Relaxed structures from a DFT study of the aqueous equilibrium [Ag(H2O)4]⁺ + C3H2O4²⁻ ⇌ [Ag(C3H2O4)(H2O)]⁻ + 3 H2O; ligand, in any protonation state: malonate

They can include metastable forms and fragments. Learned potentials proposed many of the starting structures.

A dissolved species (1 Ag, 3 C, 4 H and 5 O atoms, charge -1, singlet), relaxed in B3LYP-D4 in a continuum of water:
13
pbc="F F F"
Ag -0.032 1.403 0.554
O 0.022 0.594 -1.599
C 0.129 -0.659 -1.812
O 0.429 -1.151 -2.925
C -0.125 -1.612 -0.634
C 1.012 -1.569 0.401
O 1.102 -0.536 1.142
O 1.795 -2.545 0.467
H -0.234 -2.635 -1.011
H -1.056 -1.302 -0.135
O -0.672 3.272 1.666
H -1.482 3.657 1.294
H -0.888 3.083 2.594

A dissolved species (1 Ag, 3 C, 6 H and 6 O atoms, charge -1, singlet), relaxed in B3LYP-D4 in a continuum of water:
16
pbc="F F F"
Ag -0.4 0.542 -1.977
O -0.471 -0.723 2.104
C 0.695 -1.124 2.391
O 0.986 -1.806 3.406
C 1.865 -0.763 1.45
C 1.412 0.038 0.244
O 0.976 -0.642 -0.752
O 1.432 1.288 0.284
H 2.338 -1.705 1.134
H 2.6 -0.193 2.037
O -1.907 0.578 0.18
O -1.598 1.626 -3.522
H -2.655 -0.019 0.03
H -1.334 0.104 0.835
H -2.55 1.461 -3.418
H -1.39 1.337 -4.426

A dissolved species (1 Ag, 3 C, 4 H and 5 O atoms, charge -1, singlet), relaxed in B3LYP-D4 in a continuum of water:
13
pbc="F F F"
Ag -1.59 1.199 1.086
O 2.555 0.451 -1.142
C 2.259 -0.63 -1.718
O 2.915 -1.161 -2.655
C 0.997 -1.396 -1.259
C 0.246 -0.695 -0.143
O 0.501 -0.956 1.05
O -0.629 0.173 -0.514
H 0.346 -1.525 -2.136
H 1.317 -2.394 -0.924
O -2.611 2.362 2.636
H -2.863 1.82 3.403
H -3.442 2.752 2.316

A dissolved species (1 Ag, 3 C, 6 H and 6 O atoms, charge -1, singlet), relaxed in B3LYP-D4 in a continuum of water:
16
pbc="F F F"
Ag -0.242 0.163 0.836
O 1.432 -1.153 -0.157
C 1.623 -1.067 -1.412
O 2.267 -1.912 -2.082
C 1.021 0.142 -2.149
C -0.501 0.003 -2.317
O -1.233 0.207 -1.295
O -0.949 -0.309 -3.447
H 1.489 0.237 -3.135
H 1.224 1.045 -1.554
O -0.001 1.852 2.504
O -1.707 -1.121 2.42
H -2.602 -0.756 2.341
H -0.875 2.075 2.864
H -1.435 -0.896 3.324
H 0.489 1.492 3.26

A dissolved species (1 Ag, 3 C, 4 H and 5 O atoms, charge -1, singlet), relaxed in B3LYP-D4 in a continuum of water:
13
pbc="F F F"
Ag 0.346 -0.309 1.401
O 0.817 -1.281 -0.639
C 0.343 -0.785 -1.713
O 0.749 -1.09 -2.858
C -0.794 0.243 -1.589
C -0.304 1.589 -1.029
O 0.013 1.641 0.204
O -0.24 2.57 -1.806
H -1.249 0.402 -2.573
H -1.548 -0.162 -0.897
O 0.316 -0.918 3.585
H 0.661 -0.218 4.164
H 0.889 -1.684 3.751

A dissolved species (1 Ag, 3 C, 6 H and 6 O atoms, charge -1, singlet), relaxed in B3LYP-D4 in a continuum of water:
16
pbc="F F F"
Ag -0.628 -2.005 -0.232
O 1.554 3.333 1.59
C 1.041 2.321 1.049
O -0.197 2.055 1.049
C 2.015 1.354 0.342
C 1.305 0.174 -0.294
O 1.069 -0.824 0.476
O 0.943 0.237 -1.49
H 2.74 1.008 1.095
H 2.563 1.93 -0.419
O -2.027 0.171 0.312
O -2.171 -3.516 -0.803
H -1.308 0.819 0.527
H -2.385 0.472 -0.536
H -2.735 -3.192 -1.525
H -1.778 -4.338 -1.142

A dissolved species (1 Ag, 3 C, 4 H and 5 O atoms, charge -1, singlet), relaxed in B3LYP-D4 in a continuum of water:
13
pbc="F F F"
Ag -2.293 1.759 0.842
O 2.389 -0.504 -1.208
C 1.918 -1.592 -0.628
O 2.548 -2.639 -0.636
C 0.556 -1.493 0.04
C -0.122 -0.128 0.087
O -1.212 -0.079 0.731
O 0.405 0.852 -0.502
H -0.118 -2.191 -0.486
H 0.646 -1.888 1.064
O -3.478 3.456 1.024
H 1.702 0.24 -1.056
H -2.943 4.207 0.727

A dissolved species (1 Ag, 3 C, 6 H and 6 O atoms, charge -1, singlet), relaxed in B3LYP-D4 in a continuum of water:
16
pbc="F F F"
Ag 0.788 0.064 -1.238
O 1.82 0.348 0.699
C 1.377 0.771 1.821
O 2.089 0.851 2.846
C -0.081 1.254 1.915
C -1.035 0.452 1.035
O -1.383 0.944 -0.078
O -1.384 -0.695 1.445
H -0.395 1.197 2.965
H -0.083 2.311 1.605
O -0.608 -2.27 -0.676
O 0.472 -0.084 -3.478
H -1.271 -2.21 -1.379
H -0.403 -0.455 -3.679
H -1.006 -1.781 0.086
H 1.102 -0.698 -3.89

A dissolved species with 12 outer waters (1 Ag, 3 C, 30 H and 18 O atoms, charge -1, singlet), relaxed in B3LYP-D4 in a continuum of water:
52
pbc="F F F"
Ag 0.234 -0.366 -0.607
O 0.869 0.249 1.389
C 0.285 0.636 2.45
O 0.898 1.197 3.392
C -1.214 0.404 2.646
C -1.934 -0.181 1.442
O -2.107 0.587 0.446
O -2.292 -1.388 1.473
H -1.327 -0.25 3.523
H -1.658 1.379 2.899
O -2.199 -3.011 -0.744
O 0.349 -1.073 -2.68
H -2.259 -2.515 -1.589
H -0.574 -1.307 -2.97
H -2.298 -2.344 -0.022
H 0.876 -1.921 -2.676
O 3.418 1.021 0.762
H 3.606 1.622 1.515
H 2.52 0.683 0.993
O 3.333 2.439 3.18
H 2.45 1.999 3.26
H 3.133 3.385 3.104
O -1.107 2.705 -2.62
H -0.264 2.286 -2.921
H -0.974 2.888 -1.661
O 3.109 2.308 -1.615
H 3.234 1.845 -0.745
H 3.991 2.326 -2.017
O 1.223 1.476 -3.457
H 0.998 0.538 -3.28
H 1.904 1.711 -2.782
O -0.893 2.992 0.144
H -1.363 2.142 0.347
H -1.464 3.688 0.5
O -0.211 -3.085 2.358
H -0.965 -2.497 2.142
H 0.039 -3.464 1.491
O 0.207 -4.103 -0.295
H -0.695 -3.732 -0.514
H 0.083 -5.063 -0.245
O -3.014 0.768 -2.133
H -2.791 0.594 -1.188
H -2.353 1.456 -2.399
O -2.234 -1.556 -3.131
H -2.598 -0.666 -2.849
H -2.66 -1.786 -3.97
O 1.749 -3.325 -2.403
H 1.224 -3.693 -1.646
H 1.651 -3.969 -3.12
O -0.37 1.998 5.687
H 0.349 2.271 6.276
H 0.083 1.703 4.86

A dissolved species with 12 outer waters (1 Ag, 3 C, 30 H and 18 O atoms, charge -1, singlet), relaxed in B3LYP-D4 in a continuum of water:
52
pbc="F F F"
Ag 0.815 3.045 -1.773
O 0.161 -0.125 1.154
C 1.202 -0.095 1.862
O 1.249 -0.453 3.073
C 2.509 0.386 1.221
C 2.245 1.02 -0.129
O 2.29 0.321 -1.165
O 1.932 2.263 -0.114
H 3.168 -0.489 1.114
H 2.99 1.101 1.902
O -1.037 0.925 -1.097
O -0.294 3.858 -3.476
H -1.747 0.257 -1.176
H -0.462 0.556 -0.389
H -1.125 4.269 -3.188
H -0.554 3.041 -4.001
O -1.104 -1.427 4.038
H -1.769 -0.896 3.558
H -0.241 -1.051 3.722
O -0.874 -3.073 -0.189
H -0.911 -3.276 0.775
H -1.599 -2.428 -0.341
O -0.73 1.576 -4.733
H 0.044 1.061 -4.372
H -1.516 1.133 -4.38
O -2.413 0.026 1.906
H -2.583 0.969 1.714
H -1.446 -0.07 1.698
O -0.943 -3.707 2.513
H -1.048 -2.911 3.094
H -1.698 -4.276 2.727
O 1.604 -2.397 -1.153
H 0.716 -2.539 -0.742
H 1.815 -1.442 -1.05
O 0.32 3.338 1.922
H -0.564 3.149 1.539
H 0.944 2.946 1.274
O 1.183 -2.491 -3.834
H 0.265 -2.765 -3.977
H 1.313 -2.532 -2.849
O -2.882 -1.142 -0.535
H -3.8 -1.377 -0.738
H -2.891 -0.753 0.376
O 1.451 0.276 -3.837
H 1.332 -0.701 -3.91
H 1.705 0.417 -2.898
O -2.15 2.637 0.731
H -2.738 3.302 0.345
H -1.804 2.104 -0.031
O 3.578 -0.377 4.493
H 2.733 -0.405 3.977
H 3.358 -0.782 5.345
